Relaxed structures: Pm-3m NdZn(110) on P-6m2 WC(10-10)

4 cells of NdZn(110) on 9 of WC(10-10), with [1-1-2] along [1-210]; the film is strained by +0.8% and −2.6% in the plane and +1.2% along its normal. The learned potential PET-MAD placed the film on the substrate, for up to three pairs of terminations. DFT then relaxed up to 6 Å on each side of the interface, with the rest of the substrate held and the rest of the film rigid, and the same atoms of each slab alone.

The interface (45 C, 20 Nd, 45 W and 20 Zn atoms), relaxed in r2SCAN+rVV10:
130
Lattice="0 8.7147 0 -8.4986 -2.9049 0 0 0 38.4" pbc="T T F"
W -5.668 0 7.266
W -2.835 0 7.266
W -0.002 0 7.266
W -5.668 2.904 7.266
W -2.835 2.904 7.266
W -0.002 2.905 7.266
W -5.668 5.809 7.266
W -2.835 5.809 7.266
W -0.002 5.809 7.266
C -7.086 -1.453 7.992
C -4.253 -1.453 7.992
C -7.086 1.452 7.992
C -4.253 1.452 7.992
C -1.42 1.452 7.992
C -7.086 4.357 7.992
C -4.253 4.357 7.992
C -1.42 4.357 7.992
C -1.42 7.262 7.992
W -5.667 -1.452 9.697
W -5.667 1.452 9.697
W -2.834 1.452 9.697
W -0.002 1.452 9.697
W -5.667 4.357 9.697
W -2.834 4.357 9.697
W -0.002 4.357 9.697
W -2.834 7.262 9.697
W -0.002 7.262 9.697
C -7.087 0 10.553
C -4.254 0 10.553
C -1.421 0 10.553
C -7.087 2.905 10.553
C -4.254 2.905 10.553
C -1.421 2.905 10.553
C -7.087 5.81 10.553
C -4.254 5.81 10.553
C -1.421 5.81 10.553
W -5.666 0 12.227
W -2.833 0 12.227
W 0 0 12.227
W -5.666 2.905 12.227
W -2.833 2.905 12.227
W 0 2.905 12.227
W -5.666 5.81 12.227
W -2.833 5.81 12.227
W 0 5.81 12.227
C -7.082 -1.452 13.065
C -4.249 -1.452 13.065
C -7.082 1.452 13.065
C -4.249 1.452 13.065
C -1.416 1.452 13.065
C -7.082 4.357 13.065
C -4.249 4.357 13.065
C -1.416 4.357 13.065
C -1.416 7.262 13.065
W -5.666 -1.451 14.737
W -5.667 1.454 14.746
W -2.834 1.458 14.739
W 0 1.456 14.744
W -5.665 4.352 14.743
W -2.832 4.357 14.745
W -2.832 7.259 14.735
W 0 7.258 14.746
W 0 4.358 14.753
C -7.081 0.003 15.585
C -4.255 0.006 15.566
C -1.41 -0.001 15.56
C -7.081 2.9 15.586
C -4.25 2.905 15.598
C -1.418 2.913 15.582
C -7.087 5.808 15.565
C -4.244 5.803 15.566
C -1.417 5.808 15.593
W -2.826 0.002 17.22
W -5.674 5.814 17.231
W -8.495 -0.01 17.283
W -5.655 -0.007 17.268
W -0.001 0.002 17.263
W -5.665 2.893 17.281
W -2.836 2.915 17.271
W -2.844 5.816 17.265
W -0.002 5.827 17.289
C -1.412 1.453 17.882
C -7.085 4.358 17.926
C -4.249 7.261 17.855
C -7.068 -1.464 17.951
C -7.058 1.467 18.049
C -1.449 7.28 17.989
C -4.2 1.417 18.078
C -1.44 4.337 18.088
C -4.279 4.385 18.087
Zn -2.96 4.448 19.742
Zn -5.426 1.354 19.775
Zn -7.245 -1.328 19.981
Zn -0.839 7.374 19.952
Nd -8.439 1.517 20.231
Nd -2.072 1.537 20.165
Nd -6.132 4.374 20.178
Nd -4.033 7.317 20.178
Nd -8.378 -2.834 22.646
Nd -6.202 0.109 22.674
Nd -4.087 2.992 22.689
Nd -2.025 5.862 22.689
Zn -3.027 0.082 22.889
Zn -7.321 2.997 22.92
Zn -0.893 2.958 22.92
Zn -5.238 5.897 22.877
Zn -7.28 -1.389 25.347
Nd -4.093 -1.389 25.347
Nd -8.343 1.516 25.347
Zn -5.156 1.516 25.347
Nd -1.969 1.516 25.347
Nd -6.218 4.421 25.347
Zn -3.031 4.42 25.347
Zn -0.906 7.325 25.347
Nd -8.344 -2.852 27.945
Nd -6.219 0.052 27.945
Nd -4.094 2.957 27.945
Nd -1.97 5.862 27.945
Zn -3.023 0.061 28.296
Zn -7.273 2.966 28.296
Zn -0.899 2.966 28.296
Zn -5.148 5.871 28.296
Zn -7.256 -1.405 30.513
Zn -5.132 1.5 30.513
Zn -3.007 4.405 30.513
Zn -0.882 7.31 30.513
Nd -8.322 1.501 30.863
Nd -1.948 1.501 30.863
Nd -6.198 4.405 30.863
Nd -4.073 7.31 30.863

The strained slab of Pm-3m NdZn(110) alone (20 Nd and 20 Zn atoms), relaxed in r2SCAN+rVV10:
40
Lattice="0 8.7147 0 -8.4986 -2.9049 0 0 0 24" pbc="T T F"
Nd -4.125 -0.503 6.769
Nd -8.374 2.402 6.769
Nd -2 2.402 6.771
Nd -6.249 5.307 6.77
Zn -7.312 -0.503 6.977
Zn -5.186 2.402 6.977
Zn -3.062 5.308 6.977
Zn -0.937 8.212 6.977
Zn -3.067 0.953 9.224
Zn -7.317 3.858 9.224
Zn -0.942 3.859 9.224
Zn -5.191 6.763 9.224
Nd -8.378 -1.952 9.443
Nd -6.254 0.953 9.442
Nd -4.129 3.858 9.443
Nd -2.004 6.763 9.442
Zn -7.319 -0.497 11.976
Nd -4.132 -0.497 11.976
Nd -8.381 2.408 11.976
Zn -5.194 2.408 11.976
Nd -2.007 2.408 11.976
Nd -6.256 5.313 11.976
Zn -3.069 5.313 11.976
Zn -0.945 8.218 11.976
Nd -8.382 -1.96 14.573
Nd -6.257 0.945 14.573
Nd -4.133 3.85 14.573
Nd -2.008 6.755 14.573
Zn -3.062 0.954 14.925
Zn -7.311 3.859 14.925
Zn -0.937 3.859 14.925
Zn -5.186 6.764 14.925
Zn -7.295 -0.512 17.142
Zn -5.17 2.393 17.142
Zn -3.045 5.297 17.142
Zn -0.921 8.202 17.142
Nd -4.111 -0.512 17.491
Nd -8.361 2.393 17.491
Nd -1.987 2.393 17.491
Nd -6.236 5.298 17.491
